Relaxed structures from a DFT study of interstitial H in a stack of amorphous HfO2 between W(110) electrodes

They can include metastable forms and reference structures, such as a clean host or a free molecule. Learned potentials proposed many of the starting structures, and made any amorphous part.

A periodic cell (HHf52O104W80), relaxed in r2SCAN:
237
Lattice="10.3903 0 0 -0.9665 10.9352 0 0.1414 0.2053 28.308" pbc="T T T"
W 7.874 0.457 0.123
W 2.547 1.855 0.117
W -0.122 2.639 0.12
W 4.903 3.909 0.073
W 7.365 5.875 0.112
W 4.421 9.413 0.142
W 1.779 10.097 0.091
W 5.157 1.184 0.161
W 6.103 4.935 2.23
W 3.447 5.652 2.213
W 0.788 6.33 2.158
W 8.544 7.007 2.223
W 5.863 7.672 2.207
W 3.18 8.353 2.245
W 0.52 9.061 2.177
W 8.281 9.71 2.228
W 3.933 0.177 2.318
W 1.27 0.854 2.276
W 8.999 1.525 2.273
W 6.376 2.228 2.277
W 3.708 2.922 2.28
W 1.031 3.593 2.258
W 8.773 4.262 2.277
W 5.631 10.402 2.281
W 7.806 0.513 4.502
W 5.142 1.194 4.513
W 2.471 1.889 4.513
W -0.168 2.551 4.516
W 7.556 3.244 4.514
W 4.905 3.925 4.494
W 2.233 4.622 4.467
W -0.413 5.287 4.482
W 7.313 5.977 4.453
W 4.66 6.652 4.455
W 1.979 7.356 4.465
W -0.666 8.025 4.453
W 7.069 8.71 4.462
W 4.409 9.389 4.477
W 1.733 10.086 4.498
W -0.901 10.758 4.501
W 3.898 0.193 6.738
W 3.694 2.889 6.737
W 1.063 3.572 6.749
W 8.773 4.257 6.707
W 3.435 5.646 6.714
W 0.792 6.346 6.698
W 8.504 6.989 6.665
W 5.846 7.66 6.669
W 3.161 8.372 6.694
W 0.541 9.06 6.747
W 8.265 9.748 6.724
W 5.615 10.432 6.69
W 1.265 0.865 6.789
W 8.993 1.542 6.779
W 6.373 2.196 6.787
W 6.122 4.917 6.751
W 2.293 4.705 8.834
W 9.576 7.915 8.841
W 7.028 8.722 8.849
W 4.46 9.426 8.791
W 4.886 3.91 8.89
W 9.933 5.295 8.897
W 7.311 5.89 8.866
W 4.581 6.782 8.862
W 5.084 1.165 8.979
W -0.088 2.65 8.984
W 2.005 7.364 9.013
W 1.736 10.072 8.974
W -0.855 10.794 8.951
W 7.786 0.445 9.076
W 7.615 3.162 9.133
W 2.547 1.86 9.188
O 5.616 5.496 10.134
H 9.77 4.063 10.246
O 8.202 8.435 10.592
O 1.784 8.741 10.698
O 3.949 1.67 10.841
O 1.122 2.319 10.821
O 8.033 0.372 11.111
O 7.587 2.979 11.147
O -0.687 10.851 11.261
Hf -0.228 8.807 11.354
Hf 3.801 9.085 11.519
Hf 9.424 1.812 11.569
Hf 0.573 5.232 11.658
Hf 5.973 1.688 11.758
Hf 6.917 9.365 12.004
Hf 5.403 5.767 12.144
O 5.541 7.859 12.097
Hf 2.083 0.926 12.168
O 2.492 5.354 12.219
O 0.014 7.009 12.347
O 5.102 10.469 12.283
O 5.34 3.644 12.519
O 9.779 3.732 12.55
O 7.239 5.595 12.498
O 2.605 10.487 12.471
O 3.091 7.968 13.116
O 8.82 8.789 13.069
O 7.54 1.855 13.304
O 0.086 1.415 13.403
O 2.455 2.475 13.419
Hf 7.728 3.912 13.527
O 0.567 10.242 13.643
O 5.064 1.459 13.792
O 7.1 10.26 13.825
O 0.548 5.32 14.028
O 4.584 5.616 14.083
Hf 2.497 6.184 14.052
Hf 4.237 3.219 14.348
Hf 9.614 7.164 14.315
Hf 2.341 9.449 14.254
Hf 0.677 3.302 14.411
Hf 9.069 10.53 14.412
Hf 6.614 0.503 14.657
O 8.28 5.729 14.796
O 1.198 7.708 14.76
O 9.074 3.33 15.027
O 6.272 3.729 15.063
O 2.531 4.348 15.133
O 4.232 9.967 15.139
O 9.107 8.817 15.613
Hf 5.452 6.108 15.92
O 3.475 7.183 15.871
O 6.14 8.025 15.92
O 8.65 0.258 15.959
O 0.84 0.71 16.098
O 3.514 2.092 16.081
O 1.848 9.569 16.289
O -0.244 6.493 16.395
O 6.396 1.374 16.549
Hf 9.096 4.821 16.515
O 0.518 3.597 16.558
O 4.549 4.431 16.724
Hf 4.301 8.824 16.853
O 7.043 5.281 17.043
Hf 1.368 7.577 16.96
Hf 7.613 9.121 16.955
Hf 2.672 0.621 17.119
Hf 6.242 3.306 17.168
Hf 9.732 1.393 17.257
Hf 2.561 3.972 17.258
O 8.389 2.99 17.596
O 2.073 5.87 17.835
O 5.847 9.733 17.814
O 3.425 10.592 17.826
O 5.107 6.795 17.986
O 1.983 2.269 18.185
O 7.872 7.713 18.302
O 8.443 10.518 18.282
Hf 6.062 0.569 18.488
O 3.014 8.198 18.457
O 0.464 8.218 18.59
O 5.17 2.367 18.652
O 9.025 5.388 18.758
Hf 6.737 6.092 19.02
O 3.513 4.343 19.163
O 1.249 11.027 19.162
O 9.933 1.717 19.37
O 6.773 4.085 19.417
Hf 3.401 6.372 19.498
Hf 9.45 7.358 19.622
Hf 8.95 3.57 19.684
O 7.465 1.016 19.847
Hf 2.651 9.729 19.761
O 0.676 3.832 19.941
Hf 1.61 1.915 20.164
O 4.224 10.872 20.246
Hf 8.206 10.851 20.319
Hf 4.889 3.588 20.423
O 5.196 5.935 20.471
O 9.146 9.07 20.671
O 7.569 6.878 20.79
O 3.461 2.088 20.993
O 3.947 8.269 21.046
O 2.348 5.964 21.093
O -0.21 6.519 21.252
O 6.563 9.667 21.341
O 0.602 0.419 21.369
O 9.049 4.283 21.484
O 1.653 9.459 21.502
Hf 6.504 0.602 21.742
Hf 0.885 4.846 21.706
O 6.189 2.585 21.756
Hf 5.79 7.769 21.768
O 8.573 1.135 22.103
O 1.331 2.804 22.247
O 4.244 4.066 22.406
Hf -0.217 9.344 22.396
Hf 8.539 5.931 22.673
O 4.683 0.21 22.764
Hf 10.289 1.483 23.043
O 6.482 6.159 23.01
Hf 3.115 9.237 23.005
Hf 3.493 2.175 23.129
O 9.25 7.784 23.259
Hf 5.989 4.086 23.463
O 4.969 8.499 23.498
O 0.025 5.305 23.627
O 7.957 4.093 23.716
O 9.174 10.514 23.754
O 1.155 8.8 23.873
O 2.079 0.976 24.114
O 5.288 2.3 24.313
O 10.169 2.558 24.715
O 2.834 3.508 24.719
O 2.142 6.497 24.834
Hf 0.236 7.095 24.817
O 6.344 10.877 24.862
O 3.13 9.676 24.98
O 8.63 6.16 25.096
O 5.472 4.858 25.229
Hf 9.147 4.176 25.429
Hf 1.133 10.182 25.609
Hf 3.483 5.346 25.658
Hf 5.001 9.22 25.653
Hf 8.209 10.168 25.666
Hf 6.441 1.521 25.81
Hf 1.554 2.362 25.839
O 7.023 8.501 25.801
Hf 6.714 6.458 25.872
O -0.504 8.833 25.874
O 4.72 7.146 25.997
O 7.651 3.082 26.126
O 0.434 0.413 26.172
O 2.868 0.88 26.69
O 0.505 4.18 26.687
O 4.454 10.983 26.766
O 0.468 6.91 26.991
W 7.723 3.383 28.221
W 4.729 6.933 28.226
W -0.551 8.335 28.15
W 2.464 4.693 28.262
W -0.285 5.475 28.279
W 2.132 7.528 28.261
W 7.19 8.85 28.258
W -0.791 11.083 28.264
